Relaxed point defects in Al2Li2Si3O10 (P-1)

Each is one defect in a periodic cell, named by the atoms that it adds and removes. Nearby atoms may have rearranged, and its site needn't be the most stable one. Unless it was free, the lattice is the bulk crystal's, which may come from another functional.

F in place of one O atom (Al8FLi8O39Si12, charge -1), loosely relaxed in r2SCAN:
68
Lattice="0.8935 3.5862 -7.7796 -3.9901 -8.5249 0.1055 -9.7402 0.0448 0.0508" pbc="T T T"
Al -5.936 -0.657 -7.579
Li -7.571 3.043 -7.468
O -1.828 0.981 -7.373
O -2.574 -3.607 -7.29
Si -2.724 -0.334 -7.281
Li -2.747 2.935 -7.302
O -7.431 -3.594 -7.197
O -4.278 -0.123 -6.793
O -9.12 -0.101 -6.692
Al -0.335 1.678 -6.606
Al -5.098 1.677 -6.431
O -9.912 -5.147 -6.264
O -4.996 -5.131 -6.243
O -2.085 -1.316 -6.083
Si -2.602 -2.848 -5.893
O -6.77 -1.345 -5.863
Si -7.382 -2.853 -5.784
Al -7.514 0.522 -5.713
O -8.583 2.046 -5.542
O -3.59 2.128 -5.488
O -8.912 -2.863 -5.198
O -4.09 -2.839 -5.229
Si -9.893 -4.158 -5.016
Si -4.97 -4.2 -4.941
Li -10.12 -0.817 -4.924
O -1.143 1.185 -4.752
O -6.497 -3.672 -4.653
O -11.372 -3.518 -4.734
Li -5.186 -0.795 -4.584
O -6.044 1.156 -4.643
Si -2.718 1.491 -4.31
O -8.424 0.099 -4.026
O -3.425 0.04 -3.901
Al -9.254 1.835 -3.842
O -9.42 -4.939 -3.664
O -4.338 -4.918 -3.619
Si -10.084 -6.406 -3.211
O -6.381 -1.278 -3.001
O -6.728 -6.083 -2.85
O -11.654 -6.024 -2.836
Li -7.697 -4.22 -2.807
O -1.69 -1.548 -2.839
Li -2.628 -4.057 -2.674
O -8.998 -1.93 -2.708
Si -7.889 -0.708 -2.669
Si -3.111 -0.823 -2.547
O -4.146 -2.057 -2.423
O -4.192 -6.899 -2.097
O -9.204 -7.02 -2.027
Al -5.191 -5.384 -1.89
Si -10.3 -2.055 -1.769
O -5.999 -3.717 -1.656
Si -5.692 -2.088 -1.687
O -10.648 -3.622 -1.507
O -7.805 0.335 -1.447
O -2.963 0.173 -1.312
Al -7.684 -6.657 -1.087
Al -12.418 -6.51 -1.031
F -7.43 -1.967 -1.038
O -3.593 -4.783 -0.912
O -8.426 -4.811 -0.754
O -6.169 -5.87 -0.396
O -10.201 -1.277 -0.38
Li -10.049 -7.87 -0.271
Li -5.199 -7.848 -0.308
Si -9.997 -4.564 -0.305
O -5.282 -1.35 -0.295
O -10.9 -5.878 -0.214
